Relaxed structures from a DFT study of Rh(acac)(CO)2 adsorbed on Rh(211)

They can include metastable forms and reference structures, such as a clean host or a free molecule. Learned potentials proposed many of the starting structures, and made any amorphous part.

A slab (C7H7O4Rh121), relaxed in rev-vdW-DF2 with the first 60 atoms held:
139
Lattice="13.4753 0 0 -2.6951 13.2031 0 0 0 25" pbc="T T F"
Rh 6.738 0 6
Rh -0.27 1.32 6
Rh 6.199 2.641 6
Rh -0.808 3.961 6
Rh 5.66 5.281 6
Rh -1.347 6.601 6
Rh 5.121 7.922 6
Rh -1.887 9.242 6
Rh 4.582 10.562 6
Rh -2.426 11.883 6
Rh 2.156 0.44 6.778
Rh 8.624 1.76 6.778
Rh 1.617 3.081 6.778
Rh 8.085 4.401 6.778
Rh 1.078 5.721 6.778
Rh 7.546 7.042 6.778
Rh 0.539 8.362 6.778
Rh 7.007 9.682 6.778
Rh 0 11.002 6.778
Rh 6.468 12.323 6.778
Rh 11.05 0.88 7.556
Rh 4.043 2.2 7.556
Rh 10.511 3.521 7.556
Rh 3.504 4.841 7.556
Rh 9.972 6.161 7.556
Rh 2.965 7.482 7.556
Rh 9.433 8.802 7.556
Rh 2.426 10.122 7.556
Rh 8.894 11.443 7.556
Rh 1.887 12.763 7.556
Rh 0 0 8.334
Rh 6.468 1.32 8.334
Rh -0.539 2.641 8.334
Rh 5.929 3.961 8.334
Rh -1.078 5.281 8.334
Rh 5.39 6.601 8.334
Rh -1.617 7.922 8.334
Rh 4.851 9.242 8.334
Rh -2.156 10.562 8.334
Rh 4.312 11.883 8.334
Rh 8.894 0.44 9.112
Rh 1.887 1.76 9.112
Rh 8.355 3.081 9.112
Rh 1.347 4.401 9.112
Rh 7.816 5.721 9.112
Rh 0.808 7.042 9.112
Rh 7.277 8.362 9.112
Rh 0.27 9.682 9.112
Rh 6.738 11.002 9.112
Rh -0.269 12.323 9.112
Rh 4.312 0.88 9.89
Rh 10.78 2.2 9.89
Rh 3.773 3.521 9.89
Rh 10.241 4.841 9.89
Rh 3.234 6.161 9.89
Rh 9.702 7.482 9.89
Rh 2.695 8.802 9.89
Rh 9.163 10.122 9.89
Rh 2.156 11.443 9.89
Rh 8.624 12.763 9.89
Rh 13.186 1.313 10.649
Rh 11.568 9.244 10.648
Rh 11.028 11.88 10.65
Rh 6.179 2.638 10.653
Rh 12.647 3.953 10.651
Rh 5.639 5.276 10.658
Rh 12.105 6.598 10.65
Rh 5.103 7.916 10.652
Rh 4.556 10.562 10.652
Rh 4.023 13.201 10.653
Rh 2.125 0.432 11.389
Rh 8.589 1.76 11.4
Rh 1.587 3.075 11.391
Rh 8.057 4.4 11.402
Rh 1.05 5.717 11.404
Rh 7.524 7.033 11.402
Rh 0.514 8.35 11.405
Rh 6.971 9.67 11.402
Rh -0.024 10.993 11.396
Rh 6.436 12.317 11.395
Rh 11.044 0.888 12.181
Rh 4.042 2.215 12.179
Rh 10.51 3.522 12.179
Rh 3.499 4.86 12.206
Rh 9.97 6.162 12.185
Rh 2.971 7.471 12.201
Rh 9.437 8.803 12.185
Rh 2.431 10.105 12.204
Rh 8.889 11.439 12.181
Rh 1.887 12.755 12.177
Rh 6.461 1.32 13.033
Rh 12.936 2.63 13.026
Rh 5.933 3.967 13.038
Rh -1.071 5.266 12.999
Rh 5.406 6.617 13.032
Rh -1.615 7.943 12.992
Rh 4.837 9.25 13.018
Rh -2.15 10.575 13.025
Rh 4.316 11.887 13.038
Rh 10.776 13.201 13.035
Rh 8.875 0.443 13.692
Rh 1.869 1.747 13.688
Rh 8.354 3.096 13.701
Rh 1.334 4.366 13.688
Rh 7.8 5.723 13.714
Rh 0.781 7.041 13.72
Rh 7.283 8.363 13.699
Rh 0.263 9.696 13.701
Rh 6.723 11 13.694
Rh -0.288 12.328 13.69
Rh 4.253 0.87 14.411
Rh 10.729 2.17 14.418
Rh 3.722 3.477 14.411
Rh 9.103 10.147 14.422
Rh 2.095 11.464 14.414
Rh 8.559 12.756 14.411
Rh 10.202 4.8 14.506
Rh 3.207 6.122 14.495
Rh 9.674 7.528 14.497
Rh 2.639 8.794 14.464
Rh 12.078 6.584 15.385
C 10.815 7.981 16.059
H 5.505 8.076 16.235
H 0.315 4.015 16.252
C 11.099 5.053 16.252
O 0.528 6.727 16.405
O 2.905 8.477 16.417
C 3.514 7.317 16.525
C 2.811 6.061 16.65
C 1.378 5.829 16.686
H 5.461 6.385 16.824
C 4.977 7.368 16.891
O 10.828 8.709 16.987
C 0.902 4.457 17.078
H 3.41 5.248 17.069
H 1.725 3.777 17.327
O 11.076 4.576 17.331
H 0.216 4.549 17.934
H 5.063 7.742 17.926

A slab (C7H7O4Rh121), relaxed in rev-vdW-DF2 with the first 60 atoms held:
139
Lattice="13.4753 0 0 -2.6951 13.2031 0 0 0 25" pbc="T T F"
Rh 6.738 0 6
Rh -0.27 1.32 6
Rh 6.199 2.641 6
Rh -0.808 3.961 6
Rh 5.66 5.281 6
Rh -1.347 6.601 6
Rh 5.121 7.922 6
Rh -1.887 9.242 6
Rh 4.582 10.562 6
Rh -2.426 11.883 6
Rh 2.156 0.44 6.778
Rh 8.624 1.76 6.778
Rh 1.617 3.081 6.778
Rh 8.085 4.401 6.778
Rh 1.078 5.721 6.778
Rh 7.546 7.042 6.778
Rh 0.539 8.362 6.778
Rh 7.007 9.682 6.778
Rh 0 11.002 6.778
Rh 6.468 12.323 6.778
Rh 11.05 0.88 7.556
Rh 4.043 2.2 7.556
Rh 10.511 3.521 7.556
Rh 3.504 4.841 7.556
Rh 9.972 6.161 7.556
Rh 2.965 7.482 7.556
Rh 9.433 8.802 7.556
Rh 2.426 10.122 7.556
Rh 8.894 11.443 7.556
Rh 1.887 12.763 7.556
Rh 0 0 8.334
Rh 6.468 1.32 8.334
Rh -0.539 2.641 8.334
Rh 5.929 3.961 8.334
Rh -1.078 5.281 8.334
Rh 5.39 6.601 8.334
Rh -1.617 7.922 8.334
Rh 4.851 9.242 8.334
Rh -2.156 10.562 8.334
Rh 4.312 11.883 8.334
Rh 8.894 0.44 9.112
Rh 1.887 1.76 9.112
Rh 8.355 3.081 9.112
Rh 1.347 4.401 9.112
Rh 7.816 5.721 9.112
Rh 0.808 7.042 9.112
Rh 7.277 8.362 9.112
Rh 0.27 9.682 9.112
Rh 6.738 11.002 9.112
Rh -0.269 12.323 9.112
Rh 4.312 0.88 9.89
Rh 10.78 2.2 9.89
Rh 3.773 3.521 9.89
Rh 10.241 4.841 9.89
Rh 3.234 6.161 9.89
Rh 9.702 7.482 9.89
Rh 2.695 8.802 9.89
Rh 9.163 10.122 9.89
Rh 2.156 11.443 9.89
Rh 8.624 12.763 9.89
Rh 5.645 5.275 10.649
Rh 12.105 6.6 10.646
Rh 11.569 9.238 10.649
Rh 4.562 10.557 10.649
Rh 6.716 0 10.653
Rh 13.182 1.32 10.652
Rh 6.186 2.638 10.652
Rh 12.645 3.954 10.662
Rh 5.101 7.916 10.652
Rh 11.032 11.888 10.658
Rh 2.12 0.45 11.422
Rh 8.601 1.749 11.402
Rh 1.586 3.069 11.411
Rh 8.061 4.391 11.397
Rh 1.048 5.712 11.392
Rh 7.516 7.036 11.393
Rh 0.503 8.357 11.391
Rh 6.974 9.679 11.395
Rh -0.035 11.006 11.4
Rh 6.437 12.319 11.394
Rh 11.041 0.862 12.213
Rh 4.016 2.197 12.19
Rh 10.516 3.52 12.188
Rh 3.51 4.84 12.167
Rh 9.969 6.167 12.179
Rh 2.958 7.484 12.17
Rh 9.425 8.822 12.19
Rh 2.424 10.127 12.174
Rh 8.889 11.438 12.177
Rh 1.875 12.768 12.174
Rh 6.468 1.33 13.044
Rh -0.532 2.668 13.013
Rh 5.929 3.962 13.032
Rh -1.073 5.309 13.014
Rh 5.395 6.598 13.034
Rh -1.618 7.93 13.035
Rh 4.843 9.232 13.038
Rh -2.149 10.561 13.011
Rh 4.296 11.874 13.026
Rh 10.778 13.188 12.989
Rh 8.84 0.42 13.694
Rh 8.362 3.066 13.698
Rh 1.357 4.438 13.689
Rh 7.804 5.714 13.689
Rh 0.797 7.053 13.693
Rh 7.252 8.358 13.688
Rh 0.261 9.68 13.693
Rh 6.7 10.996 13.683
Rh -0.274 12.315 13.714
Rh 1.855 1.779 13.917
Rh 4.31 0.857 14.416
Rh 3.774 3.558 14.413
Rh 10.179 4.872 14.424
Rh 3.189 6.176 14.409
Rh 9.631 7.471 14.407
Rh 2.643 8.796 14.412
Rh 9.132 10.084 14.443
Rh 2.108 11.424 14.414
Rh 10.768 2.253 14.494
Rh 8.524 12.706 14.486
Rh 13.101 1.138 15.55
C 12.198 2.924 15.681
C 1.587 1.94 15.792
O -2.049 12.501 16.072
H -1.024 10.136 16.269
C 9.32 11.39 16.292
O 12.381 3.867 16.377
C 10.771 11.456 16.372
H 8.868 10.449 16.668
C 8.499 12.575 16.657
H 6.657 11.442 16.829
O 1.943 2.202 16.882
H 10.971 9.368 16.937
C -1.915 10.293 16.899
H 9.181 0.01 17.043
O 11.763 0.507 16.993
C 7.128 12.344 17.243
H -1.564 10.546 17.914
H 7.221 12.234 18.338

A slab (C7H7O4Rh121), relaxed in rev-vdW-DF2 with the first 60 atoms held:
139
Lattice="13.4753 0 0 -2.6951 13.2031 0 0 0 25" pbc="T T F"
Rh 6.738 0 6
Rh -0.27 1.32 6
Rh 6.199 2.641 6
Rh -0.808 3.961 6
Rh 5.66 5.281 6
Rh -1.347 6.601 6
Rh 5.121 7.922 6
Rh -1.887 9.242 6
Rh 4.582 10.562 6
Rh -2.426 11.883 6
Rh 2.156 0.44 6.778
Rh 8.624 1.76 6.778
Rh 1.617 3.081 6.778
Rh 8.085 4.401 6.778
Rh 1.078 5.721 6.778
Rh 7.546 7.042 6.778
Rh 0.539 8.362 6.778
Rh 7.007 9.682 6.778
Rh 0 11.002 6.778
Rh 6.468 12.323 6.778
Rh 11.05 0.88 7.556
Rh 4.043 2.2 7.556
Rh 10.511 3.521 7.556
Rh 3.504 4.841 7.556
Rh 9.972 6.161 7.556
Rh 2.965 7.482 7.556
Rh 9.433 8.802 7.556
Rh 2.426 10.122 7.556
Rh 8.894 11.443 7.556
Rh 1.887 12.763 7.556
Rh 0 0 8.334
Rh 6.468 1.32 8.334
Rh -0.539 2.641 8.334
Rh 5.929 3.961 8.334
Rh -1.078 5.281 8.334
Rh 5.39 6.601 8.334
Rh -1.617 7.922 8.334
Rh 4.851 9.242 8.334
Rh -2.156 10.562 8.334
Rh 4.312 11.883 8.334
Rh 8.894 0.44 9.112
Rh 1.887 1.76 9.112
Rh 8.355 3.081 9.112
Rh 1.347 4.401 9.112
Rh 7.816 5.721 9.112
Rh 0.808 7.042 9.112
Rh 7.277 8.362 9.112
Rh 0.27 9.682 9.112
Rh 6.738 11.002 9.112
Rh -0.269 12.323 9.112
Rh 4.312 0.88 9.89
Rh 10.78 2.2 9.89
Rh 3.773 3.521 9.89
Rh 10.241 4.841 9.89
Rh 3.234 6.161 9.89
Rh 9.702 7.482 9.89
Rh 2.695 8.802 9.89
Rh 9.163 10.122 9.89
Rh 2.156 11.443 9.89
Rh 8.624 12.763 9.89
Rh 13.187 1.323 10.644
Rh 6.172 2.642 10.649
Rh 12.108 6.595 10.649
Rh 11.57 9.232 10.647
Rh 4.024 13.198 10.65
Rh 12.646 3.957 10.652
Rh 5.639 5.281 10.651
Rh 5.101 7.92 10.655
Rh 4.563 10.557 10.656
Rh 11.03 11.874 10.661
Rh 2.131 0.418 11.422
Rh 8.588 1.75 11.398
Rh 1.592 3.068 11.397
Rh 8.052 4.396 11.395
Rh 1.046 5.712 11.388
Rh 7.515 7.04 11.398
Rh 0.509 8.358 11.39
Rh 6.98 9.678 11.399
Rh -0.035 11.001 11.421
Rh 6.444 12.316 11.396
Rh 11.049 0.874 12.185
Rh 4.046 2.184 12.201
Rh 10.507 3.521 12.177
Rh 3.504 4.834 12.175
Rh 9.968 6.169 12.183
Rh 2.962 7.491 12.175
Rh 9.439 8.809 12.181
Rh 2.423 10.137 12.195
Rh 8.895 11.438 12.18
Rh 1.888 12.752 12.194
Rh -0.005 0.033 12.991
Rh 6.45 1.334 13.01
Rh -0.536 2.652 13.034
Rh 5.93 3.969 13.035
Rh 12.393 5.281 13.035
Rh 5.385 6.605 13.033
Rh -1.617 7.92 13.027
Rh 4.859 9.255 13.041
Rh 4.325 11.9 13.023
Rh -2.145 10.562 13.066
Rh 8.873 0.452 13.693
Rh 1.883 1.776 13.702
Rh 8.339 3.078 13.692
Rh 1.329 4.404 13.69
Rh 7.8 5.724 13.693
Rh 0.793 7.026 13.687
Rh 7.266 8.367 13.697
Rh 0.266 9.637 13.683
Rh 6.724 11.013 13.705
Rh -0.269 12.328 13.774
Rh 10.713 2.202 14.416
Rh 3.714 3.544 14.414
Rh 10.179 4.826 14.412
Rh 3.177 6.149 14.409
Rh 9.647 7.457 14.416
Rh 2.653 8.75 14.405
Rh 8.561 12.778 14.42
Rh 4.292 0.89 14.462
Rh 9.104 10.085 14.513
Rh 2.171 11.398 14.481
Rh 10.864 11.993 15.419
O -0.472 12.01 16.04
H -0.923 9.374 16.205
H 7.172 0.078 16.271
C 9.892 10.425 16.286
O 4.573 0.528 16.408
C 0.319 11.102 16.498
C 2.468 12.558 16.502
C 13.027 0.097 16.629
C 1.738 11.312 16.615
H 4.387 11.588 16.847
C 3.92 12.58 16.911
C -0.272 9.812 16.981
H 2.289 10.492 17.082
H 0.493 9.081 17.267
O 12.723 0.894 17.409
O 9.842 10 17.385
H -0.919 10.027 17.848
H 3.987 12.947 17.949

A slab (C7H7O4Rh121), relaxed in rev-vdW-DF2 with the first 60 atoms held:
139
Lattice="13.4753 0 0 -2.6951 13.2031 0 0 0 25" pbc="T T F"
Rh 6.738 0 6
Rh -0.27 1.32 6
Rh 6.199 2.641 6
Rh -0.808 3.961 6
Rh 5.66 5.281 6
Rh -1.347 6.601 6
Rh 5.121 7.922 6
Rh -1.887 9.242 6
Rh 4.582 10.562 6
Rh -2.426 11.883 6
Rh 2.156 0.44 6.778
Rh 8.624 1.76 6.778
Rh 1.617 3.081 6.778
Rh 8.085 4.401 6.778
Rh 1.078 5.721 6.778
Rh 7.546 7.042 6.778
Rh 0.539 8.362 6.778
Rh 7.007 9.682 6.778
Rh 0 11.002 6.778
Rh 6.468 12.323 6.778
Rh 11.05 0.88 7.556
Rh 4.043 2.2 7.556
Rh 10.511 3.521 7.556
Rh 3.504 4.841 7.556
Rh 9.972 6.161 7.556
Rh 2.965 7.482 7.556
Rh 9.433 8.802 7.556
Rh 2.426 10.122 7.556
Rh 8.894 11.443 7.556
Rh 1.887 12.763 7.556
Rh 0 0 8.334
Rh 6.468 1.32 8.334
Rh -0.539 2.641 8.334
Rh 5.929 3.961 8.334
Rh -1.078 5.281 8.334
Rh 5.39 6.601 8.334
Rh -1.617 7.922 8.334
Rh 4.851 9.242 8.334
Rh -2.156 10.562 8.334
Rh 4.312 11.883 8.334
Rh 8.894 0.44 9.112
Rh 1.887 1.76 9.112
Rh 8.355 3.081 9.112
Rh 1.347 4.401 9.112
Rh 7.816 5.721 9.112
Rh 0.808 7.042 9.112
Rh 7.277 8.362 9.112
Rh 0.27 9.682 9.112
Rh 6.738 11.002 9.112
Rh -0.269 12.323 9.112
Rh 4.312 0.88 9.89
Rh 10.78 2.2 9.89
Rh 3.773 3.521 9.89
Rh 10.241 4.841 9.89
Rh 3.234 6.161 9.89
Rh 9.702 7.482 9.89
Rh 2.695 8.802 9.89
Rh 9.163 10.122 9.89
Rh 2.156 11.443 9.89
Rh 8.624 12.763 9.89
Rh 13.186 1.318 10.648
Rh 5.098 7.921 10.648
Rh 11.03 11.871 10.646
Rh 6.185 2.636 10.652
Rh 12.648 3.962 10.654
Rh 5.643 5.275 10.651
Rh 12.112 6.596 10.652
Rh 11.573 9.233 10.651
Rh 4.561 10.56 10.651
Rh 4.02 13.201 10.655
Rh 2.126 0.443 11.404
Rh 8.597 1.749 11.402
Rh 1.59 3.085 11.437
Rh 8.063 4.389 11.396
Rh 1.055 5.699 11.428
Rh 7.513 7.033 11.397
Rh 0.515 8.347 11.395
Rh 6.973 9.679 11.399
Rh -0.03 10.998 11.396
Rh 6.437 12.321 11.402
Rh 11.044 0.878 12.188
Rh 4.04 2.216 12.204
Rh 10.511 3.523 12.18
Rh 3.504 4.838 12.188
Rh 9.974 6.157 12.181
Rh 2.971 7.465 12.195
Rh 9.429 8.802 12.179
Rh 2.427 10.118 12.175
Rh 8.892 11.438 12.179
Rh 1.879 12.775 12.182
Rh 6.46 1.337 13.042
Rh -0.544 2.657 12.984
Rh 5.935 3.973 13.019
Rh -1.077 5.297 13.023
Rh 5.399 6.608 13.017
Rh -1.611 7.923 13.035
Rh 4.85 9.24 13.029
Rh -2.152 10.549 13.023
Rh 4.312 11.882 13.037
Rh 10.776 13.175 12.971
Rh 8.864 0.434 13.709
Rh 1.846 1.722 13.749
Rh 8.358 3.071 13.699
Rh 7.808 5.718 13.691
Rh 0.816 7.057 13.694
Rh 7.264 8.36 13.691
Rh 0.255 9.681 13.691
Rh 6.733 11.011 13.697
Rh -0.289 12.309 13.705
Rh 1.33 4.41 13.799
Rh 4.247 0.842 14.413
Rh 10.184 4.854 14.421
Rh 9.642 7.466 14.412
Rh 2.641 8.825 14.412
Rh 9.114 10.074 14.418
Rh 2.102 11.431 14.41
Rh 10.719 2.233 14.507
Rh 3.733 3.49 14.48
Rh 3.248 6.19 14.455
Rh 8.589 12.685 14.505
Rh 13.151 1.282 15.287
O 0.965 4.363 15.915
C 9.799 12.744 16.057
C 11.737 2.429 16.171
H 6.257 4.833 16.273
O 3.789 5.802 16.338
C 4.139 4.526 16.417
C 3.127 3.474 16.507
H 5.805 3.199 16.848
C 1.728 3.861 16.768
C 5.546 4.265 16.892
O 10.143 12.186 17.038
H 3.45 2.598 17.083
O 11.697 2.912 17.248
H 5.643 4.622 17.932
C 1.221 3.682 18.166
H 0.198 4.055 18.263
H 1.249 2.612 18.431
H 1.895 4.202 18.867
